Relaxed structures from a DFT study of the reaction SiH2Cl2(g) → SiHCl2* + H* (dissociative adsorption) at two neighbouring rebonded atoms at a step's foot (bare Si and bare Si) on clean Si(001)-2×1 with rebonded SB steps

They can include metastable forms and reference structures, such as a clean host or a free molecule. Learned potentials proposed many of the starting structures, and made any amorphous part.

A slab (Cl2H66Si205), relaxed in r2SCAN+rVV10 with the first 128 atoms held:
273
Lattice="15.3748 0 0 0 30.7495 0 0 0 25" pbc="T T F"
H 1.922 0.789 6
H 5.766 0.789 6
H 9.609 0.789 6
H 13.453 0.789 6
H 1.922 3.055 6
H 5.766 3.055 6
H 9.609 3.055 6
H 13.453 3.055 6
H 1.922 4.633 6
H 5.766 4.633 6
H 9.609 4.633 6
H 13.453 4.633 6
H 1.922 6.899 6
H 5.766 6.899 6
H 9.609 6.899 6
H 13.453 6.899 6
H 1.922 8.476 6
H 5.766 8.476 6
H 9.609 8.476 6
H 13.453 8.476 6
H 1.922 10.742 6
H 5.766 10.742 6
H 9.609 10.742 6
H 13.453 10.742 6
H 1.922 12.32 6
H 5.766 12.32 6
H 9.609 12.32 6
H 13.453 12.32 6
H 1.922 14.586 6
H 5.766 14.586 6
H 9.609 14.586 6
H 13.453 14.586 6
H 1.922 16.164 6
H 5.766 16.164 6
H 9.609 16.164 6
H 13.453 16.164 6
H 1.922 18.43 6
H 5.766 18.43 6
H 9.609 18.43 6
H 13.453 18.43 6
H 1.922 20.007 6
H 5.766 20.007 6
H 9.609 20.007 6
H 13.453 20.007 6
H 1.922 22.273 6
H 5.766 22.273 6
H 9.609 22.273 6
H 13.453 22.273 6
H 1.922 23.851 6
H 5.766 23.851 6
H 9.609 23.851 6
H 13.453 23.851 6
H 1.922 26.117 6
H 5.766 26.117 6
H 9.609 26.117 6
H 13.453 26.117 6
H 1.922 27.695 6
H 5.766 27.695 6
H 9.609 27.695 6
H 13.453 27.695 6
H 1.922 29.961 6
H 5.766 29.961 6
H 9.609 29.961 6
H 13.453 29.961 6
Si 1.922 1.922 6.968
Si 5.766 1.922 6.968
Si 9.609 1.922 6.968
Si 13.453 1.922 6.968
Si 1.922 5.766 6.968
Si 5.766 5.766 6.968
Si 9.609 5.766 6.968
Si 13.453 5.766 6.968
Si 1.922 9.609 6.968
Si 5.766 9.609 6.968
Si 9.609 9.609 6.968
Si 13.453 9.609 6.968
Si 1.922 13.453 6.968
Si 5.766 13.453 6.968
Si 9.609 13.453 6.968
Si 13.453 13.453 6.968
Si 1.922 17.297 6.968
Si 5.766 17.297 6.968
Si 9.609 17.297 6.968
Si 13.453 17.297 6.968
Si 1.922 21.14 6.968
Si 5.766 21.14 6.968
Si 9.609 21.14 6.968
Si 13.453 21.14 6.968
Si 1.922 24.984 6.968
Si 5.766 24.984 6.968
Si 9.609 24.984 6.968
Si 13.453 24.984 6.968
Si 1.922 28.828 6.968
Si 5.766 28.828 6.968
Si 9.609 28.828 6.968
Si 13.453 28.828 6.968
Si 0 1.922 8.327
Si 3.844 1.922 8.327
Si 7.687 1.922 8.327
Si 11.531 1.922 8.327
Si 0 5.766 8.327
Si 3.844 5.766 8.327
Si 7.687 5.766 8.327
Si 11.531 5.766 8.327
Si 0 9.609 8.327
Si 3.844 9.609 8.327
Si 7.687 9.609 8.327
Si 11.531 9.609 8.327
Si 0 13.453 8.327
Si 3.844 13.453 8.327
Si 7.687 13.453 8.327
Si 11.531 13.453 8.327
Si 0 17.297 8.327
Si 3.844 17.297 8.327
Si 7.687 17.297 8.327
Si 11.531 17.297 8.327
Si 0 21.14 8.327
Si 3.844 21.14 8.327
Si 7.687 21.14 8.327
Si 11.531 21.14 8.327
Si 0 24.984 8.327
Si 3.844 24.984 8.327
Si 7.687 24.984 8.327
Si 11.531 24.984 8.327
Si 0 28.828 8.327
Si 3.844 28.828 8.327
Si 7.687 28.828 8.327
Si 11.531 28.828 8.327
Si 7.684 3.833 9.615
Si 15.372 3.834 9.619
Si 3.843 3.854 9.616
Si 11.53 3.853 9.614
Si 0.014 11.529 9.624
Si 3.89 11.514 9.619
Si 7.694 11.531 9.61
Si 11.585 11.517 9.61
Si 0.012 26.907 9.618
Si 3.89 26.923 9.618
Si 7.699 26.908 9.618
Si 11.577 26.923 9.618
Si 3.854 15.374 9.675
Si 7.654 15.373 9.672
Si 11.54 15.375 9.675
Si 15.34 15.373 9.674
Si 3.873 19.218 9.716
Si 7.655 19.218 9.71
Si 11.56 19.218 9.717
Si 15.341 19.218 9.711
Si 3.852 23.061 9.674
Si 7.653 23.063 9.672
Si 11.539 23.06 9.675
Si 15.34 23.063 9.672
Si 3.84 7.71 9.782
Si 7.682 7.704 9.79
Si 11.53 7.708 9.777
Si 15.372 7.706 9.798
Si 3.841 30.737 9.794
Si 7.685 30.725 9.784
Si 11.526 30.737 9.794
Si 15.371 30.725 9.785
Si 1.922 3.847 10.941
Si 5.763 3.845 10.942
Si 9.608 3.839 10.933
Si 13.447 3.849 10.943
Si 1.957 11.49 10.894
Si 9.645 11.494 10.854
Si 1.953 26.945 10.885
Si 9.641 26.946 10.886
Si 5.801 11.559 10.966
Si 13.488 11.563 10.976
Si 1.906 15.353 10.964
Si 9.594 15.352 10.966
Si 1.916 19.216 11.011
Si 9.602 19.215 11.012
Si 1.905 23.079 10.965
Si 9.593 23.079 10.966
Si 5.802 26.868 10.971
Si 13.489 26.866 10.969
Si 5.751 15.4 11.08
Si 13.435 15.404 11.084
Si 5.748 23.027 11.079
Si 13.435 23.024 11.081
Si 1.924 7.739 11.231
Si 9.611 7.739 11.209
Si 5.757 7.751 11.227
Si 13.441 7.756 11.231
Si 5.768 19.215 11.185
Si 13.454 19.214 11.187
Si 1.91 30.704 11.229
Si 5.769 30.693 11.228
Si 9.597 30.706 11.23
Si 13.453 30.689 11.228
Si 1.929 13.386 12.213
Si 9.611 13.372 12.192
Si 1.924 25.05 12.203
Si 9.612 25.051 12.204
Si 1.901 17.263 12.311
Si 9.585 17.262 12.316
Si 1.901 21.168 12.314
Si 9.587 21.167 12.313
Si 9.71 5.677 12.434
Si 5.743 13.438 12.358
Si 13.415 13.444 12.365
Si 5.733 24.985 12.358
Si 13.42 24.984 12.357
Si 1.817 2.014 12.458
Si 5.872 2.008 12.46
Si 9.494 2.015 12.462
Si 13.547 2.007 12.459
Si 2.032 5.682 12.459
Si 5.656 5.686 12.452
Si 13.337 5.693 12.459
Si 5.652 9.816 12.545
Si 9.71 9.814 12.48
Si 1.997 28.645 12.535
Si 9.685 28.646 12.537
Si 2.015 9.792 12.55
Si 13.329 9.812 12.568
Si 5.776 17.248 12.555
Si 13.459 17.25 12.563
Si 5.774 21.181 12.556
Si 13.46 21.178 12.561
Si 5.663 28.63 12.552
Si 13.347 28.625 12.551
Si 3.846 2.906 13.194
Si 11.521 2.906 13.199
Si 7.683 4.804 13.21
Si 15.37 4.8 13.188
Si 15.368 10.692 13.349
Si 7.68 27.733 13.347
Si 15.367 27.732 13.347
Si 7.695 10.66 13.39
Si 3.811 12.918 13.618
Si 11.479 12.91 13.615
Si 0.034 13.148 13.574
Si 7.735 13.148 13.574
Si 0.034 25.278 13.571
Si 7.722 25.279 13.571
Si 3.799 25.504 13.612
Si 11.488 25.504 13.614
Si 0.107 17.096 13.837
Si 3.745 17.117 13.792
Si 7.789 17.088 13.839
Si 11.425 17.112 13.803
Si 0.105 21.331 13.838
Si 3.744 21.312 13.796
Si 7.79 21.332 13.835
Si 11.427 21.306 13.8
Si 7.682 2.56 13.925
Si 15.369 2.573 13.894
Si 3.848 5.136 13.911
Si 11.515 5.146 13.908
Si 3.825 10.429 14.011
Si 11.472 10.42 14.013
Si 3.812 27.994 13.976
Si 11.499 27.995 13.982
H 9.522 7.828 14.377
Si 2.883 14.932 14.401
Si 10.543 14.927 14.406
Si 2.871 23.492 14.405
Si 10.563 23.49 14.406
Si 2.92 19.213 14.54
Si 10.586 19.21 14.539
Si 0.699 19.214 14.802
Si 8.363 19.211 14.802
Si 0.657 15.013 15.02
Si 8.328 15.01 15.042
Si 0.648 23.414 15.021
Si 8.339 23.414 15.018
Si 9.03 7.909 15.757
Cl 7.908 9.672 15.894
Cl 7.751 6.343 16.077
H 10.033 7.969 16.827

A slab (Cl2H66Si205), relaxed in r2SCAN+rVV10 with the first 128 atoms held:
273
Lattice="15.3748 0 0 0 30.7495 0 0 0 25" pbc="T T F"
H 1.922 0.789 6
H 5.766 0.789 6
H 9.609 0.789 6
H 13.453 0.789 6
H 1.922 3.055 6
H 5.766 3.055 6
H 9.609 3.055 6
H 13.453 3.055 6
H 1.922 4.633 6
H 5.766 4.633 6
H 9.609 4.633 6
H 13.453 4.633 6
H 1.922 6.899 6
H 5.766 6.899 6
H 9.609 6.899 6
H 13.453 6.899 6
H 1.922 8.476 6
H 5.766 8.476 6
H 9.609 8.476 6
H 13.453 8.476 6
H 1.922 10.742 6
H 5.766 10.742 6
H 9.609 10.742 6
H 13.453 10.742 6
H 1.922 12.32 6
H 5.766 12.32 6
H 9.609 12.32 6
H 13.453 12.32 6
H 1.922 14.586 6
H 5.766 14.586 6
H 9.609 14.586 6
H 13.453 14.586 6
H 1.922 16.164 6
H 5.766 16.164 6
H 9.609 16.164 6
H 13.453 16.164 6
H 1.922 18.43 6
H 5.766 18.43 6
H 9.609 18.43 6
H 13.453 18.43 6
H 1.922 20.007 6
H 5.766 20.007 6
H 9.609 20.007 6
H 13.453 20.007 6
H 1.922 22.273 6
H 5.766 22.273 6
H 9.609 22.273 6
H 13.453 22.273 6
H 1.922 23.851 6
H 5.766 23.851 6
H 9.609 23.851 6
H 13.453 23.851 6
H 1.922 26.117 6
H 5.766 26.117 6
H 9.609 26.117 6
H 13.453 26.117 6
H 1.922 27.695 6
H 5.766 27.695 6
H 9.609 27.695 6
H 13.453 27.695 6
H 1.922 29.961 6
H 5.766 29.961 6
H 9.609 29.961 6
H 13.453 29.961 6
Si 1.922 1.922 6.968
Si 5.766 1.922 6.968
Si 9.609 1.922 6.968
Si 13.453 1.922 6.968
Si 1.922 5.766 6.968
Si 5.766 5.766 6.968
Si 9.609 5.766 6.968
Si 13.453 5.766 6.968
Si 1.922 9.609 6.968
Si 5.766 9.609 6.968
Si 9.609 9.609 6.968
Si 13.453 9.609 6.968
Si 1.922 13.453 6.968
Si 5.766 13.453 6.968
Si 9.609 13.453 6.968
Si 13.453 13.453 6.968
Si 1.922 17.297 6.968
Si 5.766 17.297 6.968
Si 9.609 17.297 6.968
Si 13.453 17.297 6.968
Si 1.922 21.14 6.968
Si 5.766 21.14 6.968
Si 9.609 21.14 6.968
Si 13.453 21.14 6.968
Si 1.922 24.984 6.968
Si 5.766 24.984 6.968
Si 9.609 24.984 6.968
Si 13.453 24.984 6.968
Si 1.922 28.828 6.968
Si 5.766 28.828 6.968
Si 9.609 28.828 6.968
Si 13.453 28.828 6.968
Si 0 1.922 8.327
Si 3.844 1.922 8.327
Si 7.687 1.922 8.327
Si 11.531 1.922 8.327
Si 0 5.766 8.327
Si 3.844 5.766 8.327
Si 7.687 5.766 8.327
Si 11.531 5.766 8.327
Si 0 9.609 8.327
Si 3.844 9.609 8.327
Si 7.687 9.609 8.327
Si 11.531 9.609 8.327
Si 0 13.453 8.327
Si 3.844 13.453 8.327
Si 7.687 13.453 8.327
Si 11.531 13.453 8.327
Si 0 17.297 8.327
Si 3.844 17.297 8.327
Si 7.687 17.297 8.327
Si 11.531 17.297 8.327
Si 0 21.14 8.327
Si 3.844 21.14 8.327
Si 7.687 21.14 8.327
Si 11.531 21.14 8.327
Si 0 24.984 8.327
Si 3.844 24.984 8.327
Si 7.687 24.984 8.327
Si 11.531 24.984 8.327
Si 0 28.828 8.327
Si 3.844 28.828 8.327
Si 7.687 28.828 8.327
Si 11.531 28.828 8.327
Si 0 3.834 9.616
Si 7.686 3.833 9.614
Si 3.843 3.854 9.615
Si 11.533 3.853 9.613
Si 0.011 11.529 9.624
Si 3.887 11.515 9.616
Si 7.698 11.53 9.613
Si 11.581 11.515 9.616
Si 0.012 26.907 9.618
Si 3.891 26.923 9.619
Si 7.7 26.908 9.618
Si 11.577 26.923 9.618
Si 3.852 15.376 9.673
Si 7.653 15.374 9.67
Si 11.542 15.377 9.673
Si 15.34 15.374 9.672
Si 3.873 19.218 9.716
Si 7.655 19.218 9.71
Si 11.56 19.218 9.717
Si 15.341 19.218 9.711
Si 3.852 23.061 9.673
Si 7.653 23.063 9.671
Si 11.54 23.06 9.674
Si 15.34 23.063 9.673
Si 3.841 7.71 9.784
Si 7.685 7.704 9.795
Si 11.526 7.709 9.784
Si 15.371 7.706 9.8
Si 3.84 30.736 9.792
Si 7.684 30.724 9.782
Si 11.528 30.736 9.792
Si 15.373 30.724 9.783
Si 1.922 3.845 10.939
Si 5.764 3.845 10.938
Si 9.61 3.838 10.932
Si 13.453 3.843 10.94
Si 1.956 11.488 10.893
Si 9.643 11.482 10.872
Si 1.954 26.946 10.887
Si 9.641 26.946 10.887
Si 5.797 11.565 10.959
Si 13.487 11.564 10.979
Si 1.906 15.354 10.964
Si 9.594 15.357 10.96
Si 1.915 19.218 11.011
Si 9.602 19.218 11.011
Si 1.906 23.08 10.965
Si 9.593 23.08 10.964
Si 5.803 26.871 10.972
Si 13.49 26.866 10.971
Si 5.747 15.408 11.075
Si 13.436 15.408 11.081
Si 5.748 23.029 11.078
Si 13.435 23.026 11.082
Si 1.924 7.739 11.233
Si 9.608 7.734 11.231
Si 5.759 7.752 11.229
Si 13.44 7.753 11.235
Si 5.768 19.217 11.183
Si 13.454 19.217 11.187
Si 1.911 30.703 11.228
Si 5.767 30.688 11.225
Si 9.598 30.699 11.225
Si 13.456 30.685 11.225
Si 1.927 13.386 12.208
Si 9.614 13.379 12.185
Si 1.927 25.05 12.203
Si 9.612 25.05 12.203
Si 5.735 13.446 12.349
Si 1.9 17.265 12.312
Si 9.585 17.266 12.314
Si 1.902 21.17 12.314
Si 9.587 21.17 12.313
Si 9.713 5.668 12.446
Si 13.417 13.45 12.361
Si 5.733 24.987 12.356
Si 13.42 24.985 12.359
Si 1.815 2.011 12.456
Si 5.865 2.002 12.452
Si 9.497 2.006 12.451
Si 13.555 1.999 12.452
Si 2.029 5.679 12.459
Si 5.659 5.686 12.455
Si 13.34 5.684 12.458
Si 5.649 9.824 12.542
Si 9.704 9.804 12.52
Si 1.999 28.645 12.538
Si 9.685 28.645 12.538
Si 2.015 9.794 12.552
Si 13.328 9.811 12.574
Si 5.775 17.252 12.555
Si 13.459 17.254 12.562
Si 5.774 21.182 12.555
Si 13.46 21.18 12.562
Si 5.662 28.631 12.556
Si 13.349 28.626 12.552
Si 3.843 2.902 13.194
Si 11.527 2.891 13.187
Si 7.683 4.773 13.182
Si 15.37 4.789 13.188
Si 15.366 10.694 13.35
Si 7.68 27.734 13.349
Si 15.369 27.733 13.347
Si 7.687 10.697 13.376
Si 3.808 12.923 13.616
Si 11.48 12.929 13.611
Si 0.033 13.151 13.572
Si 7.731 13.178 13.559
Si 0.037 25.278 13.571
Si 7.722 25.279 13.571
Si 3.802 25.508 13.614
Si 11.486 25.504 13.615
Si 0.106 17.099 13.837
Si 3.744 17.119 13.793
Si 7.789 17.096 13.837
Si 11.425 17.121 13.8
Si 0.107 21.333 13.838
Si 3.746 21.313 13.796
Si 7.79 21.337 13.834
Si 11.426 21.311 13.801
Si 7.682 2.545 13.905
Si 15.37 2.561 13.898
Si 3.847 5.132 13.908
Si 11.524 5.118 13.901
Si 3.826 10.436 14.017
Si 11.478 10.443 14.02
Si 3.813 27.999 13.987
Si 11.5 27.995 13.983
Si 2.877 14.936 14.4
Si 10.544 14.94 14.404
Si 2.878 23.493 14.406
Si 10.553 23.492 14.405
Si 2.919 19.216 14.542
Si 10.584 19.216 14.54
Si 0.697 19.216 14.804
Si 8.362 19.217 14.804
Si 0.654 15.016 15.02
Si 8.327 15.021 15.042
Si 0.655 23.415 15.02
Si 8.33 23.416 15.026
H 7.781 10.217 15.19
Cl 8.564 7.475 15.479
Si 7.737 9.142 16.286
H 6.34 8.894 16.667
Cl 8.814 9.864 17.834

A slab (Cl2H66Si205), relaxed in r2SCAN+rVV10 with the first 128 atoms held:
273
Lattice="15.3748 0 0 0 30.7495 0 0 0 25" pbc="T T F"
H 1.922 0.789 6
H 5.766 0.789 6
H 9.609 0.789 6
H 13.453 0.789 6
H 1.922 3.055 6
H 5.766 3.055 6
H 9.609 3.055 6
H 13.453 3.055 6
H 1.922 4.633 6
H 5.766 4.633 6
H 9.609 4.633 6
H 13.453 4.633 6
H 1.922 6.899 6
H 5.766 6.899 6
H 9.609 6.899 6
H 13.453 6.899 6
H 1.922 8.476 6
H 5.766 8.476 6
H 9.609 8.476 6
H 13.453 8.476 6
H 1.922 10.742 6
H 5.766 10.742 6
H 9.609 10.742 6
H 13.453 10.742 6
H 1.922 12.32 6
H 5.766 12.32 6
H 9.609 12.32 6
H 13.453 12.32 6
H 1.922 14.586 6
H 5.766 14.586 6
H 9.609 14.586 6
H 13.453 14.586 6
H 1.922 16.164 6
H 5.766 16.164 6
H 9.609 16.164 6
H 13.453 16.164 6
H 1.922 18.43 6
H 5.766 18.43 6
H 9.609 18.43 6
H 13.453 18.43 6
H 1.922 20.007 6
H 5.766 20.007 6
H 9.609 20.007 6
H 13.453 20.007 6
H 1.922 22.273 6
H 5.766 22.273 6
H 9.609 22.273 6
H 13.453 22.273 6
H 1.922 23.851 6
H 5.766 23.851 6
H 9.609 23.851 6
H 13.453 23.851 6
H 1.922 26.117 6
H 5.766 26.117 6
H 9.609 26.117 6
H 13.453 26.117 6
H 1.922 27.695 6
H 5.766 27.695 6
H 9.609 27.695 6
H 13.453 27.695 6
H 1.922 29.961 6
H 5.766 29.961 6
H 9.609 29.961 6
H 13.453 29.961 6
Si 1.922 1.922 6.968
Si 5.766 1.922 6.968
Si 9.609 1.922 6.968
Si 13.453 1.922 6.968
Si 1.922 5.766 6.968
Si 5.766 5.766 6.968
Si 9.609 5.766 6.968
Si 13.453 5.766 6.968
Si 1.922 9.609 6.968
Si 5.766 9.609 6.968
Si 9.609 9.609 6.968
Si 13.453 9.609 6.968
Si 1.922 13.453 6.968
Si 5.766 13.453 6.968
Si 9.609 13.453 6.968
Si 13.453 13.453 6.968
Si 1.922 17.297 6.968
Si 5.766 17.297 6.968
Si 9.609 17.297 6.968
Si 13.453 17.297 6.968
Si 1.922 21.14 6.968
Si 5.766 21.14 6.968
Si 9.609 21.14 6.968
Si 13.453 21.14 6.968
Si 1.922 24.984 6.968
Si 5.766 24.984 6.968
Si 9.609 24.984 6.968
Si 13.453 24.984 6.968
Si 1.922 28.828 6.968
Si 5.766 28.828 6.968
Si 9.609 28.828 6.968
Si 13.453 28.828 6.968
Si 0 1.922 8.327
Si 3.844 1.922 8.327
Si 7.687 1.922 8.327
Si 11.531 1.922 8.327
Si 0 5.766 8.327
Si 3.844 5.766 8.327
Si 7.687 5.766 8.327
Si 11.531 5.766 8.327
Si 0 9.609 8.327
Si 3.844 9.609 8.327
Si 7.687 9.609 8.327
Si 11.531 9.609 8.327
Si 0 13.453 8.327
Si 3.844 13.453 8.327
Si 7.687 13.453 8.327
Si 11.531 13.453 8.327
Si 0 17.297 8.327
Si 3.844 17.297 8.327
Si 7.687 17.297 8.327
Si 11.531 17.297 8.327
Si 0 21.14 8.327
Si 3.844 21.14 8.327
Si 7.687 21.14 8.327
Si 11.531 21.14 8.327
Si 0 24.984 8.327
Si 3.844 24.984 8.327
Si 7.687 24.984 8.327
Si 11.531 24.984 8.327
Si 0 28.828 8.327
Si 3.844 28.828 8.327
Si 7.687 28.828 8.327
Si 11.531 28.828 8.327
Si 7.684 3.833 9.614
Si 15.372 3.834 9.617
Si 3.837 3.853 9.614
Si 11.527 3.855 9.616
Si 0.012 11.529 9.623
Si 3.886 11.517 9.615
Si 7.694 11.531 9.612
Si 11.579 11.516 9.615
Si 0.013 26.908 9.617
Si 3.89 26.923 9.618
Si 7.7 26.907 9.618
Si 11.578 26.923 9.618
Si 3.854 15.376 9.675
Si 7.653 15.373 9.672
Si 11.541 15.376 9.673
Si 15.341 15.373 9.671
Si 3.874 19.218 9.717
Si 7.655 19.218 9.712
Si 11.56 19.218 9.716
Si 15.343 19.218 9.709
Si 3.853 23.06 9.674
Si 7.653 23.063 9.673
Si 11.54 23.061 9.674
Si 15.341 23.063 9.671
Si 3.841 7.709 9.783
Si 7.685 7.705 9.795
Si 11.53 7.709 9.784
Si 15.373 7.706 9.799
Si 3.839 30.736 9.792
Si 7.685 30.723 9.783
Si 11.528 30.736 9.792
Si 15.373 30.724 9.783
Si 1.919 3.845 10.942
Si 5.76 3.837 10.933
Si 9.603 3.836 10.94
Si 13.448 3.845 10.94
Si 1.955 11.489 10.893
Si 9.64 11.486 10.867
Si 1.954 26.945 10.886
Si 9.641 26.945 10.886
Si 5.794 11.569 10.957
Si 13.486 11.563 10.975
Si 1.906 15.353 10.964
Si 9.594 15.353 10.963
Si 1.916 19.217 11.01
Si 9.603 19.215 11.012
Si 1.906 23.079 10.964
Si 9.594 23.079 10.965
Si 5.802 26.865 10.971
Si 13.49 26.867 10.969
Si 5.749 15.406 11.082
Si 13.437 15.405 11.078
Si 5.748 23.025 11.082
Si 13.436 23.027 11.078
Si 1.925 7.741 11.233
Si 9.611 7.741 11.229
Si 5.758 7.756 11.228
Si 13.444 7.756 11.233
Si 5.768 19.216 11.188
Si 13.455 19.216 11.183
Si 1.911 30.701 11.229
Si 5.767 30.684 11.225
Si 9.599 30.697 11.226
Si 13.456 30.685 11.226
Si 1.928 13.386 12.21
Si 9.613 13.376 12.191
Si 1.924 25.049 12.203
Si 9.615 25.05 12.204
Si 1.9 17.264 12.311
Si 9.588 17.263 12.316
Si 1.9 21.168 12.313
Si 9.59 21.168 12.314
Si 5.664 5.678 12.443
Si 5.74 13.444 12.356
Si 13.417 13.447 12.359
Si 5.732 24.984 12.36
Si 13.421 24.985 12.355
Si 1.815 2.009 12.458
Si 5.866 1.998 12.451
Si 9.5 2.002 12.458
Si 13.553 2 12.453
Si 2.036 5.682 12.46
Si 9.719 5.674 12.457
Si 13.348 5.688 12.454
Si 5.652 9.836 12.536
Si 9.714 9.82 12.514
Si 1.998 28.642 12.537
Si 9.688 28.642 12.539
Si 2.02 9.795 12.552
Si 13.331 9.814 12.569
Si 5.775 17.252 12.563
Si 13.462 17.251 12.555
Si 5.773 21.179 12.562
Si 13.463 21.18 12.554
Si 5.66 28.625 12.553
Si 13.347 28.625 12.553
Si 3.844 2.9 13.193
Si 11.528 2.894 13.193
Si 0.003 4.794 13.189
Si 7.687 4.76 13.183
Si 15.371 10.692 13.349
Si 7.681 27.732 13.347
Si 15.367 27.732 13.348
Si 7.687 10.695 13.417
Si 3.809 12.919 13.619
Si 11.484 12.917 13.611
Si 0.032 13.149 13.571
Si 7.737 13.176 13.573
Si 0.034 25.277 13.57
Si 7.725 25.278 13.571
Si 3.799 25.503 13.615
Si 11.49 25.507 13.614
Si 0.103 17.094 13.833
Si 3.741 17.118 13.798
Si 7.795 17.095 13.843
Si 11.433 17.115 13.796
Si 0.103 21.333 13.834
Si 3.74 21.309 13.801
Si 7.795 21.33 13.838
Si 11.434 21.31 13.795
Si 7.681 2.536 13.909
Si 15.369 2.565 13.895
Si 3.856 5.131 13.904
Si 11.536 5.125 13.905
H 7.418 7.723 13.912
Si 3.83 10.429 14.02
Si 11.489 10.43 14.03
Si 3.812 27.994 13.984
Si 11.501 27.999 13.991
Si 2.873 14.932 14.4
Si 10.558 14.934 14.407
Si 2.866 23.49 14.405
Si 10.57 23.491 14.406
Si 2.898 19.213 14.54
Si 10.607 19.213 14.542
Si 0.677 19.214 14.805
Si 8.385 19.214 14.803
H 9.668 7.783 15.005
Si 0.649 15.013 15.02
Si 8.342 15.023 15.044
Si 0.643 23.414 15.023
Si 8.347 23.414 15.015
Si 8.206 7.838 15.148
Cl 7.75 9.774 15.846
Cl 7.554 6.478 16.503
